Relaxed structures from a DFT study of a regular O atom near the interface of amorphous Al2O3 on amorphous InGaZn4O7

They can include metastable forms and reference structures, such as a clean host or a free molecule. Learned potentials proposed many of the starting structures, and made any amorphous part.

A reaction's end (Al52Ga11HIn11O155Zn44, charge +1), relaxed in r2SCAN:
274
Lattice="11 0 0 0 11 0 0 0 25.5228" pbc="T T T"
Zn 3.582 4.41 0.05
Al 3.597 1.36 0.051
O 8.55 7.747 0.138
Zn 0.536 1.321 0.188
O 5.61 3.924 0.155
Zn 4.988 8.515 0.292
Al 10.637 4.565 0.358
Zn 2.2 6.952 0.376
Zn 10.499 7.909 0.451
O 7.152 9.803 0.544
Ga 6.546 0.468 0.553
In 7.512 5.823 0.632
O 3.165 8.828 0.783
O 2.996 5.603 1.436
O 5.952 7.227 1.383
O 4.007 1.856 1.702
Zn 8.678 2.126 1.845
O 10.456 1.479 1.874
O 6.89 1.303 2.132
O 7.799 3.824 2.134
O 10.842 4.452 2.146
O 0.869 7.586 2.109
In 7.738 8.44 2.091
In 5.711 3.193 2.321
Zn 4.455 6.518 2.405
O 8.48 6.493 2.483
Zn 1.352 5.679 2.587
Zn 2.393 8.883 2.646
Zn 10.802 10.8 2.831
O 9.56 9.303 2.943
O 1.725 10.666 3.003
Ga 3.078 0.945 3.062
Zn 0.365 2.773 3.19
O 4.873 4.875 3.335
In 8.94 4.819 3.645
Zn 10.572 7.721 3.612
O 3.808 7.902 3.643
O 6.966 9.576 3.628
O 2.193 2.436 3.788
O 4.42 10.982 3.842
Zn 6.306 0.611 3.909
O 5.541 2.509 4.386
O 1.961 5.465 4.448
Zn 5.298 8.928 4.46
Ga 8.651 9.995 4.585
O 10.209 3.345 4.71
In 3.419 3.848 4.708
O 10.289 0.14 4.782
Zn 5.754 5.742 4.847
O 0.948 8.375 4.918
O 9.974 6.291 4.962
Zn 2.625 7.301 5.107
O 7.585 5.023 5.304
O 7.695 0.422 5.354
Zn 0.975 10.307 5.363
O 6.354 7.384 5.572
Zn 4.304 0.494 5.731
In 0.383 4.82 5.746
O 8.946 8.612 5.755
Zn 9.455 1.565 5.918
Ga 8.126 6.864 5.919
O 4.668 4.655 6.109
O 2.458 0.241 6.205
In 6.474 3.236 6.198
O 5.117 9.759 6.207
O 1.868 3.59 6.646
In 10.733 7.933 6.67
O 3.287 7.745 6.854
Zn 6.68 10.807 6.934
O 5.419 1.457 7.037
Zn 1.567 1.663 7.051
O 8.22 2.453 7.147
Zn 5.386 8.171 7.275
O 0.599 6.147 7.423
O 0.756 9.54 7.438
Zn 2.829 9.597 7.448
O 10.738 1.5 7.576
O 8.805 6.922 7.721
Zn 4.706 5.115 7.996
O 6.27 4.033 8.22
Zn 2.378 6.787 8.229
O 6.789 9.6 8.434
Zn 9.73 2.875 8.539
Ga 2.002 3.85 8.518
O 5.623 6.755 8.541
Zn 4.268 1.195 8.583
Zn 0.061 10.876 8.652
Zn 7.024 2.346 8.8
O 2.593 2.133 8.885
Zn 7.311 5.62 8.881
O 3.876 10.309 8.927
Zn 10.265 5.721 8.956
O 3.136 5.138 9.133
In 8.384 8.512 9.202
O 8.811 4.476 9.332
O 0.418 4.013 9.405
O 9.544 10.163 9.698
O 2.334 7.772 9.823
O 5.717 1.395 9.937
O 8.592 2.052 10.071
Zn 5.716 10.229 10.076
O 10.423 7.176 10.227
O 1.187 10.992 10.254
O 7.54 7.064 10.429
Zn 5.535 7.282 10.402
In 2.862 9.623 10.699
Ga 8.576 0.386 10.829
In 2.163 1.717 10.983
Ga 1.069 7.29 11.037
Ga 8.441 3.689 11.105
Zn 3.471 5.122 11.234
O 4.775 8.844 11.244
O 6.616 3.922 11.326
O 7.208 10.338 11.331
Ga 5.426 2.489 11.381
Zn 0.427 4.412 11.372
Zn 10.811 10.02 11.423
O 3.722 3.202 11.507
O 3.503 0.33 11.809
O 9.623 4.955 11.828
Zn 8.986 6.952 11.75
O 4.945 6.148 11.944
O 1.704 5.797 12.025
O 1.202 8.827 12.039
O 9.782 0.438 12.203
O 0.734 2.679 12.156
O 9.41 8.655 12.642
Zn 6.478 5.313 12.761
O 8.456 2.657 12.868
Zn 4.742 7.851 12.983
Zn 7.755 9.587 13.023
O 5.649 1.636 13.113
Ga 10.189 2.008 13.137
Al 4.135 0.547 13.412
O 8.008 6.239 13.6
Zn 0.018 8.592 13.688
Zn 9.672 5.289 13.787
O 3.012 7.544 13.866
Zn 4.311 3.284 14.037
Al 2.003 6.089 14.012
Ga 7.114 2.438 14.101
Zn 1.581 2.697 14.141
O 6.345 8.326 14.1
O 2.72 4.445 14.212
O 0.218 6.674 14.217
O 3.207 1.68 14.284
O 6.183 4.086 14.32
O 4.231 9.993 14.321
O 0.219 1.257 14.409
O 10.512 3.726 14.382
O 7.21 10.646 14.594
O 1.239 9.629 14.831
Al 2.862 8.931 14.932
Al 7.579 7.318 14.962
Al 5.789 9.767 15.239
Al 0.371 0.007 15.547
O 7.794 1.904 15.752
O 9.052 7.832 15.829
O 9.713 10.434 15.945
Al 8.129 0.197 15.962
Al 5.889 4.782 16.044
O 4.348 5.713 15.995
O 1.822 6.027 15.98
Al 0.177 6.718 16.047
O 4.583 3.264 16.14
Al 10.74 3.775 16.102
Al 2.959 4.451 16.128
O 1.481 3.272 16.246
O 6.845 6.373 16.236
O 5.315 0.174 16.539
O 10.087 5.422 16.572
O 3.188 8.428 16.583
O 6.362 8.909 16.69
O 7.375 4.153 16.979
Al 9.731 8.977 16.956
O 0.903 0.535 17.059
Al 4.823 1.799 17.087
O 0.328 8.199 17.066
O 9.841 2.858 17.24
Al 3.499 6.51 17.388
Al 1.599 2.01 17.514
Al 7.945 2.534 17.522
Al 8.509 5.397 17.509
O 7.725 0.038 17.713
Al 6.407 7.474 17.791
Al 1.921 8.667 17.818
O 3.27 1.557 17.927
O 3.062 4.739 17.917
Al 6.064 10.26 17.954
O 6.146 2.336 18.205
O 5.011 6.569 18.428
O 7.764 6.62 18.574
O 2.415 7.21 18.619
O 9.467 9.445 18.657
O 2.208 10.047 18.839
O 1.08 2.948 18.919
O 8.765 1.916 19.106
Al 10.178 3.091 19.091
O 9.153 4.591 19.072
O 5.96 8.842 19.068
Al 8.922 0.151 19.227
Al 3.303 0.367 19.238
O 5.062 0.145 19.308
Al 2.489 4.188 19.459
Al 5.729 3.101 19.72
Al 9.999 8.506 20.039
O 3.927 3.11 20.101
O 6.44 4.696 20.062
O 1.128 5.298 20.066
Al 8.177 5.638 20.134
Al 5.176 5.938 20.068
O 0.722 8.417 20.144
O 10.667 0.261 20.264
Al 2.01 6.969 20.324
Al 1.175 10.15 20.416
O 9.346 6.994 20.456
Al 5.004 8.655 20.548
O 7.731 10.806 20.549
O 3.557 5.592 20.64
Al 6.071 0.337 20.818
O 2.434 0.439 20.793
O 10.512 3.05 20.94
O 3.28 8.35 20.979
O 5.893 2.063 21.163
O 5.83 7.177 21.177
Al 0.562 4.371 21.422
O 9.524 9.191 21.627
Al 10.727 1.447 21.654
O 5.269 9.994 21.652
Al 4.213 2.643 21.842
O 8.347 5.586 22.025
O 2.174 3.761 22.061
O 1.809 6.645 22.143
Al 9.015 7.329 22.17
Al 8.39 10.46 22.209
O 0.951 10.063 22.367
O 9.192 1.149 22.482
Al 3.26 5.359 22.505
Al 2.328 0.327 22.584
Al 2.936 8.085 22.747
O 3.936 1.163 22.789
O 4.682 4.102 22.806
O 1.038 1.62 22.946
O 6.814 0.299 23.011
O 10.773 4.821 22.967
Al 5.959 7.272 23.049
O 7.614 8.017 22.961
O 4.192 6.862 23.169
O 7.512 3.428 23.348
Al 8.952 4.619 23.325
O 10.408 7.502 23.284
Al 7.803 1.706 23.365
Al 10.616 9.316 23.377
Al 5.04 10.569 23.377
O 3.243 9.849 23.5
Al 0.792 6.364 23.665
Al 1.63 3.277 23.79
Al 6.011 4.291 23.948
O 8.982 9.991 23.884
O 2.263 5.105 24.101
O 5.751 8.897 24.11
O 6.521 5.939 24.172
O 1.903 7.871 24.232
Al 7.719 8.921 24.543
O 3.021 2.765 24.783
Al 2.096 9.573 25.021
O 5.018 0.42 25.081
O 0.373 3.152 25.12
O 9.023 4.703 25.12
O 0.277 9.552 25.106
O 7.836 1.685 25.217
H 7.53 2.595 25.394
O 0.299 6.137 25.436
O 2.164 0.33 25.508

A reaction's end (Al52Ga11HIn11O155Zn44, charge +1), relaxed in r2SCAN:
274
Lattice="11 0 0 0 11 0 0 0 25.5228" pbc="T T T"
Al 3.612 1.352 0.049
Zn 3.467 4.385 0.116
Zn 0.558 1.335 0.242
O 5.473 3.931 0.204
O 8.553 7.756 0.156
Al 10.686 4.57 0.375
Zn 2.206 7.004 0.424
Zn 5.061 8.614 0.365
Ga 6.611 0.498 0.549
Zn 10.502 7.908 0.477
O 7.021 9.744 0.565
In 7.55 5.84 0.701
O 3.19 8.849 0.791
O 5.98 7.213 1.425
O 2.955 5.62 1.471
Zn 8.622 2.233 1.559
O 3.956 1.874 1.703
O 10.43 1.542 1.865
O 6.861 1.357 2.147
O 7.757 3.954 2.061
O 0.855 7.611 2.103
In 7.737 8.464 2.122
O 10.842 4.468 2.155
In 5.685 3.203 2.317
Zn 4.447 6.526 2.408
O 8.618 6.57 2.529
Zn 1.327 5.71 2.627
Zn 2.37 8.916 2.656
Zn 10.756 10.87 2.836
O 9.54 9.355 2.947
O 1.688 10.695 2.987
Ga 3.051 0.961 3.067
Zn 0.335 2.773 3.201
O 4.852 4.886 3.344
Zn 10.507 7.72 3.588
O 3.786 7.917 3.636
O 6.945 9.595 3.648
In 8.932 4.822 3.65
O 2.168 2.448 3.807
O 4.401 10.992 3.835
Zn 6.298 0.629 3.893
O 5.5 2.522 4.397
O 1.944 5.475 4.471
Zn 5.266 8.954 4.461
Ga 8.637 10.022 4.6
O 10.191 3.363 4.718
In 3.408 3.853 4.715
O 10.277 0.163 4.799
Zn 5.728 5.759 4.855
O 0.922 8.381 4.885
O 9.958 6.296 5.007
Zn 2.604 7.314 5.104
O 7.561 5.029 5.286
O 7.672 0.441 5.365
Zn 0.961 10.31 5.357
O 6.346 7.397 5.573
Zn 4.298 0.53 5.716
In 0.369 4.823 5.766
O 8.934 8.626 5.757
Zn 9.439 1.582 5.924
Ga 8.119 6.872 5.918
O 4.653 4.667 6.118
O 2.45 0.252 6.192
In 6.459 3.248 6.198
O 5.075 9.771 6.215
In 10.729 7.933 6.65
O 1.857 3.591 6.654
O 3.277 7.742 6.849
Zn 6.654 10.812 6.93
O 5.409 1.469 7.041
Zn 1.554 1.664 7.047
O 8.214 2.477 7.147
Zn 5.38 8.174 7.271
O 0.592 6.158 7.437
O 0.762 9.536 7.423
Zn 2.852 9.61 7.419
O 10.729 1.5 7.583
O 8.785 6.924 7.724
Zn 4.699 5.124 8.003
O 6.264 4.041 8.224
Zn 2.37 6.795 8.231
O 6.774 9.603 8.427
Zn 9.73 2.879 8.542
Ga 1.998 3.849 8.524
O 5.619 6.763 8.542
Zn 4.262 1.197 8.585
Zn 0.065 10.865 8.643
Zn 7.021 2.354 8.797
O 2.588 2.133 8.888
Zn 7.311 5.627 8.873
O 3.872 10.312 8.927
Zn 10.262 5.726 8.96
O 3.13 5.138 9.139
In 8.37 8.517 9.191
O 8.809 4.48 9.335
O 0.415 4.011 9.41
O 9.543 10.158 9.69
O 2.348 7.76 9.837
O 5.717 1.394 9.934
O 8.589 2.051 10.069
Zn 5.711 10.232 10.075
O 10.431 7.171 10.238
O 1.184 10.983 10.251
O 7.54 7.068 10.429
Zn 5.534 7.284 10.401
In 2.861 9.62 10.694
Ga 8.579 0.383 10.822
In 2.162 1.71 10.979
Ga 1.077 7.282 11.045
Ga 8.442 3.687 11.103
Zn 3.475 5.117 11.228
O 4.777 8.846 11.246
O 6.618 3.916 11.329
O 7.211 10.333 11.324
Ga 5.428 2.484 11.38
Zn 0.428 4.407 11.373
Zn 10.808 10.008 11.415
O 3.725 3.196 11.517
Zn 8.99 6.949 11.744
O 3.501 0.326 11.809
O 9.625 4.95 11.828
O 4.948 6.144 11.942
O 1.708 5.787 12.031
O 1.203 8.823 12.043
O 9.785 0.432 12.196
O 0.739 2.672 12.156
O 9.412 8.649 12.645
Zn 6.481 5.309 12.758
O 8.462 2.652 12.867
Zn 4.744 7.846 12.978
Zn 7.755 9.58 13.015
O 5.653 1.627 13.113
Ga 10.194 1.999 13.132
Al 4.137 0.54 13.411
O 8.012 6.231 13.599
Zn 0.021 8.587 13.688
Zn 9.678 5.283 13.783
O 3.016 7.536 13.864
Zn 4.316 3.275 14.026
Al 2.009 6.08 14.005
Ga 7.12 2.429 14.097
Zn 1.588 2.689 14.135
O 6.347 8.313 14.101
O 2.729 4.437 14.211
O 0.225 6.668 14.216
O 3.212 1.671 14.29
O 6.189 4.077 14.316
O 4.236 9.985 14.319
O 0.223 1.251 14.408
O 10.523 3.721 14.377
O 7.215 10.631 14.591
O 1.245 9.622 14.835
Al 2.868 8.923 14.927
Al 7.585 7.31 14.958
Al 5.793 9.755 15.237
Al 0.379 0.001 15.546
O 7.801 1.89 15.747
O 9.057 7.825 15.827
O 9.722 10.424 15.944
Al 8.137 0.183 15.955
Al 5.897 4.769 16.039
O 4.363 5.707 15.991
O 1.833 6.018 15.979
Al 0.189 6.706 16.043
O 4.591 3.255 16.138
Al 10.749 3.766 16.096
Al 2.97 4.444 16.122
O 1.491 3.265 16.246
O 6.868 6.357 16.24
O 5.322 0.162 16.538
O 10.094 5.413 16.567
O 3.199 8.42 16.577
O 6.361 8.895 16.69
Al 9.74 8.966 16.95
O 7.381 4.138 16.974
O 0.907 0.53 17.06
Al 4.829 1.787 17.081
O 0.336 8.185 17.065
O 9.852 2.844 17.231
Al 3.513 6.503 17.382
Al 1.608 2.003 17.512
Al 7.956 2.523 17.513
Al 8.509 5.394 17.49
O 7.736 0.017 17.706
Al 6.421 7.466 17.792
Al 1.931 8.656 17.809
O 3.278 1.543 17.926
O 3.077 4.733 17.91
Al 6.073 10.248 17.954
O 6.157 2.32 18.198
O 5.025 6.56 18.427
O 7.778 6.611 18.576
O 2.431 7.205 18.617
O 9.473 9.416 18.655
O 2.207 10.032 18.836
O 1.089 2.94 18.919
O 8.776 1.898 19.095
Al 10.185 3.075 19.079
O 9.158 4.572 19.056
O 5.982 8.831 19.072
Al 8.932 0.133 19.215
Al 3.307 0.349 19.234
O 5.067 0.132 19.309
Al 2.509 4.182 19.45
Al 5.738 3.09 19.708
Al 10.005 8.462 20.026
O 3.939 3.1 20.09
O 6.451 4.685 20.055
O 1.147 5.295 20.056
Al 8.18 5.606 20.12
Al 5.191 5.933 20.067
O 0.727 8.397 20.151
O 10.665 0.244 20.257
Al 2.03 6.965 20.323
Al 1.172 10.134 20.413
O 9.358 6.946 20.469
O 7.737 10.798 20.534
O 3.572 5.58 20.632
Al 5.03 8.648 20.555
Al 6.081 0.34 20.818
O 2.433 0.42 20.788
O 10.516 3.04 20.938
O 3.306 8.338 20.981
O 5.907 2.065 21.156
O 5.851 7.163 21.183
Al 0.589 4.35 21.396
Al 10.739 1.43 21.645
O 9.508 9.15 21.611
O 5.288 9.991 21.652
Al 4.229 2.623 21.829
O 2.195 3.748 22.042
O 8.34 5.519 22.031
O 1.834 6.642 22.14
Al 9.021 7.318 22.167
Al 8.394 10.434 22.174
O 0.937 10.061 22.366
O 9.217 1.118 22.489
Al 3.265 5.341 22.493
Al 2.333 0.316 22.581
O 3.946 1.148 22.774
O 4.7 4.084 22.79
Al 2.972 8.068 22.752
O 1.049 1.619 22.926
O 10.829 4.824 22.95
O 6.834 0.266 23.017
O 7.626 7.953 22.99
Al 5.965 7.239 23.068
O 4.21 6.819 23.163
Al 9.076 4.693 23.332
O 10.42 7.476 23.277
Al 10.62 9.298 23.387
Al 5.053 10.56 23.382
O 3.25 9.841 23.491
Al 7.937 1.493 23.594
O 7.56 3.344 23.642
Al 0.84 6.37 23.674
Al 1.64 3.256 23.771
O 8.964 9.961 23.869
Al 5.874 4.316 24.056
O 2.269 5.085 24.089
O 5.744 8.866 24.094
O 6.536 5.903 24.214
O 1.936 7.858 24.238
Al 7.695 8.9 24.549
H 7.835 3.342 24.598
O 3.023 2.746 24.762
Al 2.111 9.573 25.017
O 5.045 0.424 25.083
O 0.388 3.157 25.112
O 9.064 4.705 25.118
O 0.287 9.527 25.097
O 8.011 1.5 25.324
O 0.317 6.141 25.432
O 2.166 0.33 25.483

A reaction's end (Al52Ga11HIn11O155Zn44, charge +1), relaxed in r2SCAN:
274
Lattice="11 0 0 0 11 0 0 0 25.5228" pbc="T T T"
Al 3.653 1.385 0.02
Zn 3.146 4.393 0.146
Zn 0.556 1.312 0.225
O 8.566 7.745 0.163
Al 10.676 4.572 0.347
Zn 10.509 7.922 0.43
Zn 5.07 8.601 0.365
Ga 6.626 0.462 0.535
Zn 2.187 7.073 0.46
In 7.596 5.813 0.639
O 7.024 9.713 0.583
O 3.203 8.875 0.798
O 5.998 7.171 1.407
Zn 8.626 2.244 1.508
O 2.97 5.649 1.472
O 3.977 1.924 1.688
O 10.419 1.531 1.84
O 7.728 3.932 2.086
O 10.841 4.463 2.138
O 0.876 7.621 2.105
In 7.745 8.423 2.124
O 6.877 1.314 2.152
In 5.707 3.133 2.429
Zn 4.486 6.512 2.42
O 8.644 6.544 2.515
Zn 1.3 5.718 2.628
Zn 2.395 8.935 2.668
Zn 10.752 10.865 2.825
O 9.54 9.344 2.95
Ga 3.055 0.973 3.038
O 1.689 10.709 2.959
Zn 0.325 2.768 3.178
O 4.847 4.847 3.343
In 8.928 4.809 3.648
Zn 10.509 7.711 3.579
O 3.795 7.896 3.635
O 6.95 9.549 3.657
O 2.166 2.454 3.777
O 4.395 10.984 3.8
Zn 6.314 0.552 3.881
O 5.486 2.464 4.451
O 1.929 5.475 4.466
Zn 5.275 8.915 4.475
Ga 8.651 10.003 4.602
O 10.193 3.356 4.708
In 3.37 3.849 4.745
O 10.283 0.157 4.791
Zn 5.727 5.734 4.867
O 0.922 8.381 4.878
O 9.948 6.291 5.008
Zn 2.598 7.309 5.102
O 7.557 5.006 5.287
O 7.676 0.416 5.363
Zn 0.967 10.312 5.357
O 6.348 7.376 5.58
Zn 4.317 0.543 5.689
In 0.355 4.818 5.768
O 8.935 8.618 5.772
Zn 9.442 1.567 5.924
Ga 8.124 6.858 5.925
O 4.647 4.653 6.121
O 2.467 0.259 6.172
In 6.463 3.229 6.218
O 5.067 9.767 6.206
O 1.857 3.587 6.643
In 10.736 7.935 6.651
O 3.282 7.737 6.842
Zn 6.654 10.801 6.934
O 5.417 1.45 7.056
Zn 1.562 1.652 7.052
O 8.218 2.458 7.152
Zn 5.39 8.175 7.281
O 0.592 6.156 7.432
O 0.774 9.543 7.409
Zn 2.874 9.613 7.4
O 10.734 1.496 7.578
O 8.781 6.91 7.73
Zn 4.699 5.115 8.009
O 6.263 4.031 8.229
Zn 2.374 6.795 8.227
O 6.768 9.579 8.421
Zn 9.732 2.871 8.546
Ga 1.997 3.845 8.52
O 5.615 6.754 8.546
Zn 4.262 1.19 8.592
Zn 0.069 10.859 8.64
Zn 7.021 2.345 8.809
O 2.585 2.127 8.879
Zn 7.309 5.622 8.881
O 3.873 10.304 8.925
Zn 10.255 5.723 8.959
O 3.125 5.136 9.134
In 8.372 8.509 9.202
O 8.806 4.471 9.335
O 0.411 4.008 9.4
O 9.543 10.157 9.681
O 2.337 7.761 9.83
O 5.716 1.386 9.943
O 8.589 2.046 10.071
Zn 5.708 10.223 10.076
O 10.421 7.173 10.232
O 1.184 10.983 10.248
O 7.536 7.06 10.433
Zn 5.531 7.276 10.406
In 2.858 9.616 10.693
Ga 8.579 0.377 10.821
In 2.159 1.708 10.98
Ga 1.068 7.282 11.04
Ga 8.438 3.684 11.108
Zn 3.468 5.115 11.238
O 4.772 8.841 11.246
O 6.614 3.915 11.33
O 7.218 10.313 11.312
Ga 5.423 2.484 11.384
Zn 0.423 4.405 11.369
Zn 10.807 10.01 11.416
O 3.717 3.193 11.495
O 3.499 0.322 11.808
O 9.621 4.949 11.828
Zn 8.985 6.948 11.752
O 4.943 6.141 11.947
O 1.7 5.788 12.025
O 1.2 8.823 12.037
O 9.782 0.432 12.194
O 0.733 2.672 12.151
O 9.411 8.654 12.638
Zn 6.478 5.308 12.764
O 8.458 2.651 12.868
Zn 4.742 7.845 12.984
Zn 7.751 9.579 13.018
O 5.65 1.627 13.113
Ga 10.191 1.999 13.133
Al 4.134 0.539 13.41
O 8.009 6.234 13.6
Zn 0.018 8.592 13.686
Zn 9.674 5.283 13.785
O 3.009 7.539 13.859
Zn 4.317 3.275 14.048
Al 1.999 6.083 14.007
Ga 7.117 2.43 14.101
Zn 1.584 2.692 14.137
O 6.348 8.319 14.099
O 2.727 4.44 14.203
O 0.213 6.673 14.207
O 3.209 1.673 14.284
O 6.189 4.079 14.321
O 4.234 9.986 14.319
O 0.221 1.248 14.404
O 10.52 3.721 14.378
O 7.214 10.637 14.591
O 1.242 9.625 14.831
Al 2.864 8.924 14.927
Al 7.583 7.313 14.963
Al 5.792 9.76 15.241
Al 0.373 0.001 15.547
O 7.799 1.893 15.75
O 9.06 7.825 15.831
O 9.717 10.425 15.947
Al 8.132 0.185 15.961
Al 5.895 4.78 16.046
O 4.353 5.712 15.989
O 1.815 6.02 15.962
Al 0.173 6.719 16.037
O 4.589 3.261 16.142
Al 10.75 3.773 16.099
Al 2.959 4.456 16.12
O 1.491 3.266 16.24
O 6.849 6.369 16.236
O 5.326 0.164 16.536
O 10.094 5.417 16.57
O 3.195 8.421 16.576
O 6.364 8.899 16.691
O 7.384 4.149 16.979
Al 9.735 8.97 16.963
O 0.904 0.534 17.057
Al 4.832 1.79 17.082
O 0.334 8.194 17.063
O 9.847 2.857 17.233
Al 3.516 6.512 17.389
Al 1.611 2.005 17.509
Al 7.953 2.528 17.515
Al 8.526 5.384 17.515
O 7.734 0.02 17.712
Al 6.426 7.465 17.794
Al 1.927 8.662 17.81
O 3.279 1.54 17.919
O 3.062 4.749 17.903
Al 6.074 10.247 17.957
O 6.157 2.326 18.196
O 5.028 6.561 18.426
O 7.783 6.61 18.575
O 2.427 7.213 18.618
O 9.473 9.429 18.666
O 2.209 10.04 18.834
O 1.088 2.948 18.91
O 8.776 1.904 19.094
Al 10.187 3.076 19.083
O 9.168 4.581 19.077
O 5.989 8.829 19.078
Al 8.931 0.141 19.225
Al 3.316 0.351 19.23
O 5.073 0.126 19.304
Al 2.499 4.193 19.444
Al 5.731 3.1 19.704
O 3.927 3.117 20.063
O 6.451 4.691 20.059
O 1.138 5.301 20.058
Al 8.188 5.625 20.141
Al 5.192 5.938 20.07
Al 10 8.5 20.06
O 0.726 8.412 20.156
O 10.673 0.246 20.259
Al 2.025 6.973 20.323
Al 1.184 10.143 20.412
O 9.35 6.984 20.475
O 3.565 5.598 20.625
Al 5.037 8.652 20.565
O 7.751 10.815 20.556
Al 6.09 0.345 20.819
O 2.45 0.43 20.789
O 10.524 3.027 20.934
O 3.306 8.353 20.98
O 5.865 2.058 21.135
O 5.849 7.164 21.193
Al 0.58 4.352 21.395
Al 10.74 1.424 21.654
O 9.509 9.178 21.652
O 5.299 10 21.659
Al 4.198 2.632 21.806
O 2.206 3.738 22.018
O 8.366 5.553 22.035
O 1.827 6.652 22.138
Al 9.028 7.297 22.195
Al 8.397 10.478 22.223
O 0.95 10.072 22.366
O 9.25 1.108 22.538
Al 3.282 5.349 22.483
Al 2.348 0.315 22.58
O 4.707 4.096 22.745
O 3.938 1.171 22.798
Al 2.963 8.076 22.75
O 1.06 1.62 22.934
O 6.844 0.312 23.023
O 10.812 4.784 22.954
O 7.627 7.912 23.028
Al 5.956 7.225 23.085
O 4.197 6.832 23.16
O 7.608 3.363 23.283
Al 9.008 4.553 23.295
O 10.434 7.492 23.294
Al 10.615 9.315 23.376
Al 5.074 10.57 23.384
Al 7.907 1.647 23.538
O 3.261 9.848 23.487
Al 1.633 3.245 23.729
Al 0.829 6.366 23.667
Al 6.093 4.215 23.811
O 8.961 9.947 23.905
O 2.232 5.087 24.049
O 5.75 8.867 24.098
O 6.462 5.858 24.239
O 1.94 7.87 24.246
Al 7.699 8.883 24.555
O 3.083 2.803 24.738
Al 2.132 9.599 25.008
O 5.047 0.396 25.097
O 0.461 3.165 25.143
O 9.077 4.694 25.095
O 0.305 9.565 25.096
O 7.905 1.583 25.295
O 0.339 6.145 25.444
O 2.2 0.368 25.466
H 6.669 2.919 25.518
O 5.892 3.521 25.498
